Relaxed structures: Pm-3m PbTiO3(110) on P-3m1 CaI2(0001)

4 cells of PbTiO3(110) on 5 of CaI2(0001), with [001] along [1-100]; the film is strained by +0.6% and −1.4% in the plane and +0.5% along its normal. The learned potential PET-MAD placed the film on the substrate, for up to three pairs of terminations. DFT then relaxed up to 6 Å on each side of the interface, with the rest of the substrate held and the rest of the film rigid, and the same atoms of each slab alone.

The interface (15 Ca, 30 I, 84 O, 28 Pb and 28 Ti atoms), relaxed in r2SCAN+rVV10:
185
Lattice="0 7.7468 0 -11.1816 -3.8734 0 0 0 53.76" pbc="T T F"
I -8.947 -2.585 7.224
I -6.711 1.289 7.224
I -2.238 1.289 7.224
I -4.475 5.162 7.224
I -0.002 5.162 7.224
Ca -8.949 -0.005 8.99
Ca -4.476 -0.005 8.99
Ca -6.713 3.868 8.99
Ca -2.24 3.868 8.99
Ca -0.004 7.742 8.99
I -6.71 -1.291 10.767
I -8.946 2.583 10.767
I -4.473 2.583 10.767
I -0.001 2.583 10.767
I -2.237 6.456 10.767
I -8.945 -2.582 14.232
I -6.709 1.291 14.232
I -2.236 1.291 14.232
I -4.473 5.165 14.232
I 0 5.165 14.232
Ca -8.945 0 16.011
Ca -4.473 0 16.011
Ca 0 0 16.011
Ca -6.709 3.873 16.011
Ca -2.236 3.873 16.011
I -6.709 -1.291 17.79
I -8.945 2.582 17.79
I -4.473 2.582 17.79
I 0 2.582 17.79
I -2.236 6.456 17.79
I -8.929 -2.651 21.237
I -6.7 1.297 21.226
I -2.213 1.267 21.247
I -4.444 5.121 21.245
I -0.012 5.182 21.246
Ca -8.951 -0.035 22.948
Ca -4.471 -0.022 22.977
Ca -2.207 3.839 23.035
Ca -6.675 3.85 23.033
Ca -11.17 3.869 23.054
I -6.726 -1.299 24.713
I -11.131 -1.3 24.754
I -8.92 2.533 24.822
I -4.437 2.537 24.807
I -2.263 6.433 24.81
O -0.423 0.539 27.459
O -0.424 4.496 27.464
O -5.898 4.605 27.534
O -5.877 0.429 27.553
Pb -4.544 -1.365 27.846
Pb -10.431 2.516 28.166
O -7.733 -1.354 28.515
O -2.137 2.517 28.529
O -7.471 2.514 28.564
Pb -10.08 -1.356 28.678
Ti -7.224 0.583 28.725
Ti -1.646 0.613 28.735
Pb -4.548 2.512 28.658
Ti -7.227 4.446 28.722
Ti -1.648 4.419 28.739
O -1.767 6.391 28.792
O -3.507 0.493 29.804
O -3.505 4.543 29.806
O -9.053 0.588 29.857
O -9.052 4.446 29.856
O -6.234 0.519 30.218
O -0.593 0.704 30.192
O -0.594 4.329 30.195
O -6.229 4.516 30.209
Ti -4.513 0.54 31.349
O -4.733 2.517 31.272
Ti -4.512 4.491 31.349
Ti -10.095 -3.311 31.373
O -10.253 -1.357 31.438
Ti -10.096 0.597 31.373
O -10.388 2.517 31.411
Pb -1.654 6.39 31.447
Pb -7.256 -1.359 31.536
O -4.747 -1.357 31.543
Pb -7.223 2.515 31.532
Pb -1.643 2.515 31.595
O -8.832 0.611 32.785
O -3.243 0.609 32.761
O -8.834 4.422 32.785
O -3.243 4.424 32.761
O -6.049 0.628 32.866
O -0.461 0.606 32.865
O -6.051 4.408 32.863
O -0.46 4.428 32.866
Pb -10.213 -1.36 34.215
O -7.425 -1.357 34.218
Pb -4.622 -1.36 34.215
Ti -7.421 0.579 34.217
Ti -1.83 0.579 34.217
Pb -10.213 2.514 34.215
O -7.425 2.516 34.218
Pb -4.622 2.514 34.215
O -1.834 2.516 34.218
Ti -7.421 4.452 34.217
Ti -1.83 4.452 34.217
O -1.834 6.389 34.218
O -8.819 0.584 35.612
O -6.021 0.579 35.612
O -3.228 0.584 35.612
O -0.431 0.579 35.612
O -8.819 4.457 35.612
O -6.021 4.452 35.612
O -3.228 4.457 35.612
O -0.431 4.452 35.612
Ti -10.216 -3.295 37.008
O -10.22 -1.357 37.01
Pb -7.418 -1.36 37.007
O -4.629 -1.357 37.01
Ti -10.216 0.579 37.008
Ti -4.625 0.579 37.008
O -10.22 2.516 37.01
Pb -7.418 2.514 37.007
O -4.629 2.516 37.01
Pb -1.827 2.514 37.007
Ti -4.625 4.452 37.008
Pb -1.827 6.387 37.007
O -8.817 0.579 38.404
O -6.023 0.584 38.404
O -3.226 0.579 38.404
O -0.432 0.584 38.404
O -8.817 4.452 38.404
O -6.023 4.457 38.404
O -3.226 4.452 38.404
O -0.432 4.457 38.404
Pb -10.213 -1.36 39.799
O -7.425 -1.357 39.801
Pb -4.622 -1.36 39.799
Ti -7.421 0.579 39.8
Ti -1.83 0.579 39.8
Pb -10.213 2.514 39.799
O -7.425 2.516 39.801
Pb -4.622 2.514 39.799
O -1.834 2.516 39.801
Ti -7.421 4.452 39.8
Ti -1.83 4.452 39.8
O -1.834 6.389 39.801
O -8.819 0.584 41.196
O -6.021 0.579 41.196
O -3.228 0.584 41.196
O -0.431 0.579 41.196
O -8.819 4.457 41.196
O -6.021 4.452 41.196
O -3.228 4.457 41.196
O -0.431 4.452 41.196
Pb -7.156 -1.356 42.518
Pb -7.156 2.518 42.518
Pb -1.565 2.518 42.518
Pb -1.565 6.391 42.518
Ti -10.043 -3.291 42.643
O -10.273 -1.355 42.602
O -4.682 -1.355 42.602
Ti -10.043 0.583 42.643
Ti -4.452 0.583 42.643
O -10.273 2.518 42.602
O -4.682 2.518 42.602
Ti -4.452 4.456 42.643
O -6.118 0.58 43.87
O -0.527 0.58 43.87
O -6.118 4.454 43.87
O -0.527 4.454 43.87
O -8.949 0.583 44.119
O -3.359 0.583 44.119
O -8.949 4.456 44.119
O -3.359 4.457 44.119
Pb -9.952 -1.356 45.447
Pb -4.361 -1.356 45.447
Ti -7.045 0.581 45.435
Ti -1.455 0.581 45.435
Pb -9.952 2.518 45.447
Pb -4.361 2.518 45.447
Ti -7.045 4.455 45.435
Ti -1.455 4.455 45.435
O -7.559 -1.352 45.618
O -7.559 2.521 45.618
O -1.968 2.521 45.618
O -1.968 6.394 45.618
O -5.702 0.583 46.518
O -0.111 0.583 46.518
O -5.702 4.457 46.518
O -0.111 4.457 46.518

The strained slab of Pm-3m PbTiO3(110) alone (84 O, 28 Pb and 28 Ti atoms), relaxed in r2SCAN+rVV10:
140
Lattice="0 7.7468 0 -11.1816 -3.8734 0 0 0 33.6" pbc="T T F"
O -0.518 0.554 7.261
O -0.518 4.473 7.261
O -5.927 0.351 7.356
O -5.929 4.677 7.356
Pb -4.555 -1.36 7.52
Pb -10.549 2.513 7.857
O -7.774 -1.359 8.411
O -7.438 2.514 8.382
O -2.168 2.514 8.429
Pb -10.106 -1.359 8.541
Pb -4.564 2.513 8.521
Ti -7.243 0.578 8.561
Ti -1.678 0.62 8.594
Ti -7.243 4.447 8.561
Ti -1.679 4.407 8.594
O -1.699 6.387 8.677
O -3.532 0.453 9.608
O -3.531 4.573 9.608
O -9.066 0.622 9.674
O -9.066 4.406 9.673
O -6.242 0.522 10.044
O -0.592 0.721 10.028
O -0.592 4.306 10.028
O -6.241 4.504 10.044
O -4.718 2.513 11.058
Ti -10.097 -3.321 11.194
O -10.223 -1.36 11.245
Ti -4.521 0.528 11.173
Ti -10.097 0.6 11.194
Ti -4.521 4.498 11.173
O -10.405 2.513 11.271
Pb -1.649 6.386 11.278
Pb -7.271 -1.361 11.356
O -4.76 -1.36 11.385
Pb -7.232 2.513 11.366
Pb -1.646 2.513 11.439
O -8.833 0.608 12.609
O -3.249 0.607 12.579
O -8.833 4.418 12.609
O -3.249 4.419 12.58
O -6.049 0.637 12.692
O -0.463 0.616 12.7
O -6.049 4.39 12.692
O -0.464 4.411 12.7
Pb -10.221 -1.364 14.045
O -7.433 -1.361 14.048
Pb -4.63 -1.364 14.045
Ti -7.429 0.575 14.046
Ti -1.838 0.575 14.046
Pb -10.221 2.51 14.045
O -7.433 2.512 14.048
Pb -4.63 2.51 14.045
O -1.842 2.512 14.048
Ti -7.429 4.448 14.046
Ti -1.838 4.448 14.046
O -1.842 6.386 14.048
O -8.827 0.58 15.442
O -6.03 0.575 15.442
O -3.236 0.58 15.442
O -0.439 0.575 15.442
O -6.03 4.448 15.442
O -0.439 4.448 15.442
O -8.827 4.453 15.442
O -3.236 4.453 15.442
Ti -10.225 -3.298 16.838
O -10.228 -1.361 16.84
Pb -7.426 -1.364 16.837
O -4.637 -1.361 16.84
Ti -10.225 0.575 16.838
Ti -4.634 0.575 16.838
O -10.228 2.512 16.84
Pb -7.426 2.51 16.837
O -4.637 2.512 16.84
Pb -1.835 2.51 16.837
Ti -4.634 4.448 16.838
Pb -1.835 6.383 16.837
O -8.825 0.575 18.234
O -6.032 0.58 18.234
O -3.234 0.575 18.234
O -0.441 0.58 18.234
O -8.825 4.448 18.234
O -3.234 4.448 18.234
O -6.032 4.453 18.234
O -0.441 4.453 18.234
Pb -10.221 -1.364 19.629
O -7.433 -1.361 19.631
Pb -4.63 -1.364 19.629
Ti -7.429 0.575 19.63
Ti -1.838 0.575 19.63
Pb -10.221 2.51 19.629
O -7.433 2.512 19.631
Pb -4.63 2.51 19.629
O -1.842 2.512 19.631
Ti -7.429 4.448 19.63
Ti -1.838 4.448 19.63
O -1.842 6.386 19.631
O -8.827 0.58 21.026
O -6.03 0.575 21.026
O -3.236 0.58 21.026
O -0.439 0.575 21.026
O -6.03 4.448 21.026
O -0.439 4.448 21.026
O -8.827 4.453 21.026
O -3.236 4.453 21.026
Pb -7.164 -1.359 22.348
Pb -7.164 2.514 22.348
Pb -1.574 2.514 22.348
Pb -1.574 6.387 22.348
O -10.281 -1.359 22.431
O -4.691 -1.359 22.431
O -10.281 2.515 22.431
O -4.691 2.515 22.431
Ti -10.051 -3.295 22.473
Ti -10.051 0.579 22.473
Ti -4.46 0.579 22.473
Ti -4.46 4.452 22.473
O -6.126 0.576 23.7
O -0.535 0.576 23.7
O -6.126 4.45 23.7
O -0.535 4.45 23.7
O -8.957 0.579 23.949
O -3.367 0.579 23.949
O -8.957 4.453 23.949
O -3.367 4.453 23.949
Pb -9.96 -1.359 25.277
Pb -4.37 -1.359 25.277
Ti -7.054 0.577 25.265
Ti -1.463 0.577 25.265
Pb -9.96 2.514 25.277
Pb -4.37 2.514 25.277
Ti -7.054 4.451 25.265
Ti -1.463 4.451 25.265
O -7.567 -1.356 25.448
O -7.567 2.517 25.448
O -1.976 2.517 25.448
O -1.976 6.391 25.448
O -5.71 0.579 26.348
O -0.119 0.579 26.348
O -5.71 4.453 26.348
O -0.119 4.453 26.348
